Relaxed crystal structures

Nb5CuB3 (P3m1), relaxed in r2SCAN:
{"group": "P3m1", "cell": {"a": 3.221, "c": 14.128}, "sites": [["Nb", "1a", 0, 0, 0], ["Nb", "1a", 0, 0, 0.2816], ["Nb", "1a", 0, 0, 0.6352], ["Nb", "1b", "1/3", "2/3", 0.4636], ["Nb", "1b", "1/3", "2/3", 0.8195], ["Cu", "1b", "1/3", "2/3", 0.1419], ["B", "1c", "2/3", "1/3", 0.3717], ["B", "1c", "2/3", "1/3", 0.7223], ["B", "1c", "2/3", "1/3", 0.916]]}

Nb5CuB3 (Cmcm), relaxed in r2SCAN:
{"group": "Cmcm", "cell": {"a": 3.315, "b": 44.375, "c": 3.179}, "sites": [["Nb", "4c", 0, 0.5286, 0.25], ["Nb", "4c", 0, 0.9303, 0.25], ["Nb", "4c", 0, 0.1275, 0.25], ["Nb", "4c", 0, 0.3329, 0.25], ["Nb", "4c", 0, 0.2036, 0.25], ["Cu", "4c", 0, 0.2641, 0.25], ["B", "4c", 0, 0.9884, 0.25], ["B", "4c", 0, 0.5867, 0.25], ["B", "4c", 0, 0.3905, 0.25]]}

Nb5CuB3 (I4/mcm), relaxed in r2SCAN:
{"group": "I4/mcm", "cell": {"a": 6.192, "c": 24.527}, "sites": [["Nb", "16l", 0.179, 0.679, 0.0651], ["Nb", "16l", 0.1746, 0.6746, 0.1955], ["Nb", "8f", 0, 0, 0.1302], ["Cu", "4c", 0, 0, 0], ["Cu", "4a", 0, 0, 0.25], ["B", "8h", 0.3995, 0.8995, 0], ["B", "16l", 0.3931, 0.8931, 0.1315]]}

Nb2CuB2 (P4/mbm), no spin, relaxed in r2SCAN:
{"group": "P4/mbm", "cell": {"a": 5.875, "c": 3.315}, "sites": [["Nb", "4h", 0.1822, 0.6822, 0.5], ["Cu", "2a", 0, 0, 0], ["B", "4g", 0.3943, 0.8943, 0]]}

Nb5CuB3 (Pmc21), relaxed in r2SCAN:
{"group": "Pmc2_1", "cell": {"a": 3.298, "b": 45.553, "c": 6.204}, "sites": [["Nb", "2b", 0.5, 0.0097, 0.1906], ["Nb", "2a", 0, 0.0341, 0.5122], ["Nb", "2b", 0.5, 0.0584, 0.8338], ["Nb", "2b", 0.5, 0.0778, 0.3338], ["Nb", "2a", 0, 0.1022, 0.0123], ["Nb", "2b", 0.5, 0.1265, 0.6907], ["Nb", "2b", 0.5, 0.1459, 0.1908], ["Nb", "2a", 0, 0.1703, 0.5123], ["Nb", "2b", 0.5, 0.1946, 0.8339], ["Nb", "2b", 0.5, 0.2141, 0.3338], ["Nb", "2a", 0, 0.2384, 0.0119], ["Nb", "2b", 0.5, 0.2627, 0.6908], ["Nb", "2b", 0.5, 0.2821, 0.1904], ["Nb", "2a", 0, 0.3063, 0.5125], ["Nb", "2b", 0.5, 0.3311, 0.8341], ["Nb", "2b", 0.5, 0.3496, 0.3351], ["Nb", "2a", 0, 0.3747, 0.0122], ["Nb", "2b", 0.5, 0.3998, 0.675], ["Nb", "2b", 0.5, 0.4139, 0.1959], ["Nb", "2a", 0, 0.4429, 0.4489], ["Cu", "2a", 0, 0.4408, 0.9128], ["Cu", "2b", 0.5, 0.472, 0.7086], ["Cu", "2b", 0.5, 0.4738, 0.1757], ["Cu", "2a", 0, 0.4986, 0.9444], ["B", "2a", 0, 0.0197, 0.9068], ["B", "2a", 0, 0.0484, 0.1176], ["B", "2a", 0, 0.0878, 0.6176], ["B", "2a", 0, 0.1165, 0.4069], ["B", "2a", 0, 0.1559, 0.907], ["B", "2a", 0, 0.1846, 0.1177], ["B", "2a", 0, 0.224, 0.6173], ["B", "2a", 0, 0.2527, 0.4066], ["B", "2a", 0, 0.2923, 0.9069], ["B", "2a", 0, 0.3208, 0.117], ["B", "2a", 0, 0.3609, 0.6207], ["B", "2a", 0, 0.3884, 0.4085]]}

Nb5CuB3 (Pmmn), relaxed in r2SCAN:
{"group": "Pmmn", "origin": 2, "cell": {"a": 3.294, "b": 3.177, "c": 89.227}, "sites": [["Nb", "2a", 0.25, 0.25, 0.0103], ["Nb", "2b", 0.25, 0.75, 0.0387], ["Nb", "2b", 0.25, 0.75, 0.9407], ["Nb", "2a", 0.25, 0.25, 0.9123], ["Nb", "2a", 0.25, 0.25, 0.1082], ["Nb", "2b", 0.25, 0.75, 0.1367], ["Nb", "2b", 0.25, 0.75, 0.8428], ["Nb", "2a", 0.25, 0.25, 0.8143], ["Nb", "2a", 0.25, 0.25, 0.2062], ["Nb", "2b", 0.25, 0.75, 0.2347], ["Nb", "2b", 0.25, 0.75, 0.7448], ["Nb", "2a", 0.25, 0.25, 0.7161], ["Nb", "2a", 0.25, 0.25, 0.304], ["Nb", "2a", 0.25, 0.25, 0.6775], ["Nb", "2a", 0.25, 0.25, 0.3416], ["Nb", "2a", 0.25, 0.25, 0.6394], ["Nb", "2a", 0.25, 0.25, 0.3792], ["Nb", "2a", 0.25, 0.25, 0.6013], ["Nb", "2a", 0.25, 0.25, 0.4172], ["Nb", "2a", 0.25, 0.25, 0.5647], ["Cu", "2a", 0.25, 0.25, 0.452], ["Cu", "2a", 0.25, 0.25, 0.5343], ["Cu", "2a", 0.25, 0.25, 0.4793], ["Cu", "2a", 0.25, 0.25, 0.5067], ["B", "2a", 0.25, 0.25, 0.9812], ["B", "2b", 0.25, 0.75, 0.9698], ["B", "2b", 0.25, 0.75, 0.0678], ["B", "2a", 0.25, 0.25, 0.0792], ["B", "2a", 0.25, 0.25, 0.8832], ["B", "2b", 0.25, 0.75, 0.8718], ["B", "2b", 0.25, 0.75, 0.1657], ["B", "2a", 0.25, 0.25, 0.1772], ["B", "2a", 0.25, 0.25, 0.7853], ["B", "2b", 0.25, 0.75, 0.7738], ["B", "2b", 0.25, 0.75, 0.2637], ["B", "2a", 0.25, 0.25, 0.2751]]}

Nb5CuB3 (Cmcm), relaxed in r2SCAN:
{"group": "Cmcm", "cell": {"a": 3.306, "b": 64.822, "c": 8.711}, "sites": [["Nb", "4a", 0, 0, 0], ["Nb", "8f", 0, 0.0678, 0], ["Nb", "8f", 0, 0.1356, 0.001], ["Nb", "8f", 0, 0.2044, -0.0027], ["Nb", "8f", 0, 0.5339, 0.9284], ["Nb", "8f", 0, 0.6017, 0.0716], ["Nb", "8f", 0, 0.6693, 0.9293], ["Nb", "4c", 0, 0.5097, 0.25], ["Nb", "4c", 0, 0.5581, 0.25], ["Nb", "4c", 0, 0.4225, 0.25], ["Nb", "4c", 0, 0.3742, 0.25], ["Nb", "4c", 0, 0.6453, 0.25], ["Nb", "4c", 0, 0.6931, 0.25], ["Nb", "4c", 0, 0.29, 0.25], ["Cu", "4c", 0, 0.2303, 0.25], ["Cu", "8f", 0, 0.7365, 0.0127], ["Cu", "4c", 0, 0.7584, 0.25], ["B", "8f", 0, 0.0339, 0.1445], ["B", "8f", 0, 0.1017, 0.8554], ["B", "8f", 0, 0.17, 0.1436], ["B", "4c", 0, 0.9804, 0.25], ["B", "4c", 0, 0.9518, 0.25], ["B", "4c", 0, 0.0874, 0.25], ["B", "4c", 0, 0.1159, 0.25], ["B", "4c", 0, 0.845, 0.25], ["B", "4c", 0, 0.8167, 0.25]]}

Nb5CuB3 (P-1), relaxed in r2SCAN:
{"group": "P-1", "cell": {"a": 6.206, "b": 6.209, "c": 24.322, "alpha": 87.28, "beta": 86.02, "gamma": 90.27}, "sites": [["Nb", "2i", 0.1788, 0.6787, 0], ["Nb", "2i", 0.3211, 0.179, 0], ["Nb", "2i", 0.1417, 0.6533, 0.1359], ["Nb", "2i", 0.2839, 0.1534, 0.1359], ["Nb", "2i", 0.7842, 0.2959, 0.1359], ["Nb", "2i", 0.6417, 0.796, 0.1358], ["Nb", "2i", 0.1047, 0.6273, 0.2715], ["Nb", "2i", 0.247, 0.1275, 0.2719], ["Nb", "2i", 0.7479, 0.2705, 0.2713], ["Nb", "2i", 0.604, 0.7716, 0.2712], ["Nb", "2i", 0.0699, 0.6051, 0.4043], ["Nb", "2i", 0.2099, 0.1059, 0.4082], ["Nb", "2i", 0.7048, 0.2515, 0.4031], ["Nb", "2i", 0.5741, 0.7361, 0.4026], ["Nb", "2i", 0.9814, 0.9872, 0.0679], ["Nb", "2i", 0.4815, 0.4872, 0.068], ["Nb", "2i", 0.9449, 0.9618, 0.2035], ["Nb", "2i", 0.4446, 0.4615, 0.2035], ["Nb", "2i", 0.9084, 0.9376, 0.3397], ["Nb", "2i", 0.4053, 0.4353, 0.339], ["Cu", "2i", 0.8565, 0.92, 0.4655], ["Cu", "2i", 0.3441, 0.4247, 0.4774], ["Cu", "2i", 0.4047, 0.8502, 0.4912], ["Cu", "2i", 0.9386, 0.3263, 0.4854], ["B", "2i", 0.3761, 0.8819, 0.0679], ["B", "2i", 0.5868, 0.0926, 0.068], ["B", "2i", 0.0868, 0.382, 0.0679], ["B", "2i", 0.8761, 0.5925, 0.0679], ["B", "2i", 0.3387, 0.8564, 0.2038], ["B", "2i", 0.5498, 0.0676, 0.2039], ["B", "2i", 0.0498, 0.3564, 0.2038], ["B", "2i", 0.8389, 0.5673, 0.2038], ["B", "2i", 0.3013, 0.8322, 0.3412], ["B", "2i", 0.5114, 0.0403, 0.3412], ["B", "2i", 0.0124, 0.3295, 0.3408], ["B", "2i", 0.8037, 0.542, 0.3395]]}

Nb5CuB3 (Pm), relaxed in r2SCAN:
{"group": "Pm", "cell": {"a": 45.733, "b": 3.29, "c": 6.2, "beta": 90.07}, "sites": [["Nb", "1b", 0.0097, 0.5, 0.191], ["Nb", "1a", 0.0339, 0, 0.5128], ["Nb", "1b", 0.0582, 0.5, 0.8343], ["Nb", "1b", 0.0776, 0.5, 0.3346], ["Nb", "1a", 0.1018, 0, 0.0135], ["Nb", "1b", 0.126, 0.5, 0.6922], ["Nb", "1b", 0.1455, 0.5, 0.1926], ["Nb", "1a", 0.1697, 0, 0.5141], ["Nb", "1b", 0.1939, 0.5, 0.8359], ["Nb", "1b", 0.2133, 0.5, 0.3359], ["Nb", "1a", 0.2376, 0, 0.0145], ["Nb", "1b", 0.2619, 0.5, 0.693], ["Nb", "1b", 0.2811, 0.5, 0.1931], ["Nb", "1a", 0.3055, 0, 0.5157], ["Nb", "1b", 0.3298, 0.5, 0.8376], ["Nb", "1b", 0.3482, 0.5, 0.337], ["Nb", "1a", 0.3738, 0, 0.0169], ["Nb", "1b", 0.3978, 0.5, 0.6879], ["Nb", "1b", 0.4136, 0.5, 0.2099], ["Nb", "1a", 0.445, 0, 0.4623], ["Nb", "1a", 0.4457, 0, 0.9181], ["Nb", "1b", 0.9903, 0.5, 0.6909], ["Nb", "1a", 0.966, 0, 0.0122], ["Nb", "1b", 0.9418, 0.5, 0.3335], ["Nb", "1b", 0.9224, 0.5, 0.8333], ["Nb", "1a", 0.8981, 0, 0.5116], ["Nb", "1b", 0.8739, 0.5, 0.19], ["Nb", "1b", 0.8545, 0.5, 0.6898], ["Nb", "1a", 0.8302, 0, 0.0111], ["Nb", "1b", 0.806, 0.5, 0.3323], ["Nb", "1b", 0.7866, 0.5, 0.8319], ["Nb", "1a", 0.7624, 0, 0.5101], ["Nb", "1b", 0.738, 0.5, 0.1886], ["Nb", "1b", 0.7188, 0.5, 0.6879], ["Nb", "1a", 0.6947, 0, 0.0105], ["Nb", "1b", 0.6697, 0.5, 0.3325], ["Nb", "1b", 0.652, 0.5, 0.8314], ["Nb", "1a", 0.626, 0, 0.5072], ["Nb", "1b", 0.6022, 0.5, 0.1676], ["Nb", "1b", 0.5872, 0.5, 0.7058], ["Cu", "1b", 0.48, 0.5, 0.6877], ["Cu", "1b", 0.478, 0.5, 0.1898], ["Cu", "1a", 0.5059, 0, 0.9455], ["Cu", "1a", 0.5063, 0, 0.4324], ["Cu", "1b", 0.5335, 0.5, 0.1952], ["Cu", "1b", 0.532, 0.5, 0.68], ["Cu", "1a", 0.5626, 0, 0.409], ["Cu", "1a", 0.5595, 0, 0.9678], ["B", "1a", 0.0196, 0, 0.9072], ["B", "1a", 0.0482, 0, 0.1183], ["B", "1a", 0.0875, 0, 0.6187], ["B", "1a", 0.1161, 0, 0.4082], ["B", "1a", 0.1554, 0, 0.9087], ["B", "1a", 0.184, 0, 0.1197], ["B", "1a", 0.2233, 0, 0.6195], ["B", "1a", 0.2518, 0, 0.4093], ["B", "1a", 0.2913, 0, 0.9096], ["B", "1a", 0.3197, 0, 0.12], ["B", "1a", 0.3599, 0, 0.6243], ["B", "1a", 0.3875, 0, 0.4121], ["B", "1a", 0.9803, 0, 0.4069], ["B", "1a", 0.9517, 0, 0.6174], ["B", "1a", 0.9124, 0, 0.1171], ["B", "1a", 0.8838, 0, 0.9061], ["B", "1a", 0.8446, 0, 0.4059], ["B", "1a", 0.816, 0, 0.6163], ["B", "1a", 0.7767, 0, 0.1155], ["B", "1a", 0.7481, 0, 0.9046], ["B", "1a", 0.7086, 0, 0.4048], ["B", "1a", 0.6803, 0, 0.6144], ["B", "1a", 0.6404, 0, 0.1163], ["B", "1a", 0.6142, 0, 0.9006]]}

Nb5CuB3 (C2/m), relaxed in r2SCAN:
{"group": "C2/m", "cell": {"a": 91.29, "b": 3.304, "c": 6.202, "beta": 90.78}, "sites": [["Nb", "4i", 0.5051, 0, 0.7325], ["Nb", "4i", 0.017, 0, 0.0686], ["Nb", "4i", 0.5293, 0, 0.3877], ["Nb", "4i", 0.5388, 0, 0.8924], ["Nb", "4i", 0.051, 0, 0.5734], ["Nb", "4i", 0.5631, 0, 0.2542], ["Nb", "4i", 0.5728, 0, 0.7563], ["Nb", "4i", 0.085, 0, 0.0807], ["Nb", "4i", 0.5971, 0, 0.4047], ["Nb", "4i", 0.6068, 0, 0.9066], ["Nb", "4i", 0.119, 0, 0.5875], ["Nb", "4i", 0.6311, 0, 0.2686], ["Nb", "4i", 0.6408, 0, 0.7709], ["Nb", "4i", 0.1528, 0, 0.0941], ["Nb", "4i", 0.665, 0, 0.4212], ["Nb", "4i", 0.6747, 0, -0.0834], ["Nb", "4i", 0.1877, 0, 0.6061], ["Nb", "4i", 0.6974, 0, 0.2751], ["Nb", "4i", 0.7092, 0, 0.8152], ["Nb", "4i", 0.2195, 0, 0.1498], ["Cu", "4i", 0.7275, 0, 0.4625], ["Cu", "4i", 0.2339, 0, 0.7492], ["Cu", "4i", 0.7406, 0, 0.0419], ["Cu", "4i", 0.2469, 0, 0.3514], ["B", "4i", 0.0098, 0, 0.4566], ["B", "4i", 0.024, 0, 0.6758], ["B", "4i", 0.0438, 0, 0.1772], ["B", "4i", 0.0581, 0, -0.0305], ["B", "4i", 0.0778, 0, 0.4739], ["B", "4i", 0.0921, 0, 0.6874], ["B", "4i", 0.1118, 0, 0.1913], ["B", "4i", 0.1261, 0, -0.0165], ["B", "4i", 0.1458, 0, 0.4877], ["B", "4i", 0.1602, 0, 0.7008], ["B", "4i", 0.1793, 0, 0.2046], ["B", "4i", 0.1941, 0, 0.0008]]}

Nb5CuB3 (P4/mbm), relaxed in r2SCAN:
{"group": "P4/mbm", "cell": {"a": 6.21, "c": 24.232}, "sites": [["Nb", "4e", 0, 0, 0.068], ["Nb", "4e", 0, 0, 0.2035], ["Nb", "4e", 0, 0, 0.3388], ["Nb", "4g", 0.1788, 0.6788, 0], ["Nb", "8k", 0.175, 0.675, 0.4055], ["Nb", "8k", 0.1778, 0.6778, 0.2716], ["Nb", "8k", 0.1788, 0.6788, 0.1359], ["Cu", "4e", 0, 0, 0.4553], ["Cu", "4h", 0.358, 0.858, 0.5], ["B", "8k", 0.3927, 0.8927, 0.3409], ["B", "8k", 0.3947, 0.8947, 0.0679], ["B", "8k", 0.3944, 0.8944, 0.2038]]}
